Relaxed point defects in YCu4Al8 (I4/mmm)

Each is one defect in a periodic cell, named by the atoms that it adds and removes. Nearby atoms may have rearranged, and its site needn't be the most stable one. Unless it was free, the lattice is the bulk crystal's, which may come from another functional.

One Y vacancy (Al32Cu16Y3), relaxed in r2SCAN:
51
Lattice="8.7428 0 -5.0936 0 -8.7428 -5.0936 -8.7428 0 -5.0936" pbc="T T T"
Al 0 -6.832 -12.731
Cu -2.189 -6.554 -11.451
Cu 2.189 -6.554 -11.451
Al -4.39 -6.312 -10.187
Al 4.39 -6.312 -10.187
Al 0 -5.646 -10.187
Al -2.431 -4.353 -10.187
Al 2.431 -4.353 -10.187
Al 0 -2.887 -10.187
Cu -6.551 -6.551 -8.893
Cu -2.189 -6.554 -8.923
Cu 2.189 -6.554 -8.923
Cu 6.551 -6.551 -8.893
Cu -2.191 -2.191 -8.893
Cu 2.191 -2.191 -8.893
Al -4.371 -7.417 -7.64
Al 4.371 -7.417 -7.64
Al 0 -6.832 -7.643
Al -7.417 -4.371 -7.64
Y -4.371 -4.371 -7.64
Al -1.326 -4.371 -7.64
Al 1.326 -4.371 -7.64
Y 4.371 -4.371 -7.64
Al 7.417 -4.371 -7.64
Al 0 -1.91 -7.638
Al -4.371 -1.326 -7.64
Al 4.371 -1.326 -7.64
Al -1.91 0 -7.638
Al 1.91 0 -7.638
Cu -2.191 -6.551 -6.388
Cu 2.191 -6.551 -6.388
Cu -6.551 -2.191 -6.388
Cu -2.189 -2.189 -6.357
Cu 2.189 -2.189 -6.357
Cu 6.551 -2.191 -6.388
Al 0 -5.856 -5.094
Al -2.431 -4.39 -5.094
Al 2.431 -4.39 -5.094
Al 0 -3.097 -5.094
Al -4.39 -2.431 -5.094
Al 4.39 -2.431 -5.094
Al -5.856 0 -5.094
Al -3.097 0 -5.094
Y 0 0 -5.094
Al 3.097 0 -5.094
Al 5.856 0 -5.094
Cu -2.189 -2.189 -3.83
Cu 2.189 -2.189 -3.83
Al 0 -1.91 -2.55
Al -1.91 0 -2.55
Al 1.91 0 -2.55

One Cu vacancy (Al32Cu15Y4), relaxed in r2SCAN:
51
Lattice="8.7428 0 -5.0936 0 -8.7428 -5.0936 -8.7428 0 -5.0936" pbc="T T T"
Al 1.938 -8.698 -12.778
Al 0.045 -6.805 -12.778
Al -1.925 -8.739 -12.731
Cu -2.186 -6.557 -11.461
Cu 2.191 -6.552 -11.488
Al -5.713 -8.735 -10.189
Al -3.047 -8.741 -10.195
Al 3.034 -8.741 -10.198
Al 5.691 -8.74 -10.19
Al 4.368 -6.299 -10.186
Al 0.002 -5.708 -10.198
Al -2.446 -4.376 -10.191
Al 2.444 -4.375 -10.186
Al 0.003 -3.051 -10.19
Al -4.416 -6.31 -10.143
Cu -2.178 -6.555 -8.917
Cu 2.186 -6.557 -8.914
Cu 6.549 -6.559 -8.91
Cu -2.186 -2.186 -8.914
Cu 2.184 -2.193 -8.91
Al -1.935 -8.74 -7.644
Al 1.927 -8.739 -7.642
Al -4.379 -7.401 -7.638
Al 4.37 -7.406 -7.629
Al 0.003 -6.815 -7.642
Al -7.401 -4.379 -7.638
Y -4.36 -4.36 -7.632
Al -1.32 -4.374 -7.638
Al 1.337 -4.373 -7.629
Y 4.371 -4.372 -7.632
Al 7.419 -4.373 -7.632
Al 0.004 -1.925 -7.637
Al -4.374 -1.32 -7.638
Al 4.37 -1.324 -7.632
Cu -2.186 -6.557 -6.367
Cu -6.557 -2.186 -6.367
Cu -2.192 -2.192 -6.373
Cu 2.186 -2.186 -6.367
Cu 6.563 -2.18 -6.361
Cu 2.18 -6.562 -6.34
Al 0.007 -5.713 -5.096
Al -2.436 -4.374 -5.09
Al 0.002 -3.047 -5.102
Al -4.374 -2.436 -5.09
Al 4.367 -2.446 -5.097
Y 0.001 0.001 -5.102
Y 8.731 -0.012 -5.102
Al 2.433 -4.416 -5.05
Cu -2.186 -2.186 -3.82
Cu 2.188 -2.178 -3.824
Al 0.003 -1.935 -2.55

One Al vacancy (Al31Cu16Y4), relaxed in r2SCAN:
51
Lattice="8.7428 0 -5.0936 0 -8.7428 -5.0936 -8.7428 0 -5.0936" pbc="T T T"
Al 0.001 -6.808 -12.733
Cu -2.203 -6.558 -11.457
Cu 2.188 -6.554 -11.46
Al -5.705 -8.728 -10.187
Al -3.06 -8.702 -10.187
Al 4.378 -6.306 -10.187
Al -4.466 -6.154 -10.187
Al -0.002 -5.7 -10.187
Al -2.458 -4.371 -10.187
Al 2.422 -4.371 -10.187
Al -0.002 -3.043 -10.187
Cu -6.565 -6.581 -8.916
Cu -2.203 -6.558 -8.918
Cu 2.188 -6.554 -8.914
Cu 6.572 -6.564 -8.92
Cu -2.203 -2.185 -8.918
Cu 2.188 -2.189 -8.914
Al -7.369 -4.371 -7.811
Al -4.376 -7.406 -7.673
Al -1.31 -4.371 -7.659
Y 4.397 -4.371 -7.674
Al -4.376 -1.337 -7.673
Al 4.367 -7.406 -7.608
Al 0.001 -6.808 -7.642
Y -4.345 -4.371 -7.606
Al 7.433 -4.371 -7.622
Al 0.001 -1.935 -7.642
Al 4.367 -1.337 -7.608
Al -1.93 0 -7.64
Al 1.924 0 -7.64
Al 1.373 -4.371 -7.47
Cu -2.171 -6.564 -6.36
Cu 2.178 -6.581 -6.365
Cu -6.555 -2.189 -6.366
Cu -2.171 -2.179 -6.36
Cu 2.178 -2.162 -6.365
Cu 6.54 -2.185 -6.363
Y -0.008 -8.734 -5.094
Al 0.106 -5.676 -5.094
Al -2.393 -4.371 -5.094
Al 0.106 -3.067 -5.094
Al 4.277 -2.588 -5.094
Al -4.365 -2.437 -5.094
Y -0.008 -0.009 -5.094
Al 3.037 -0.015 -5.094
Al 5.682 -0.04 -5.094
Cu -2.171 -2.179 -3.827
Cu 2.178 -2.162 -3.822
Al 0.001 -1.935 -2.546
Al -1.93 0 -2.547
Al 1.924 0 -2.547
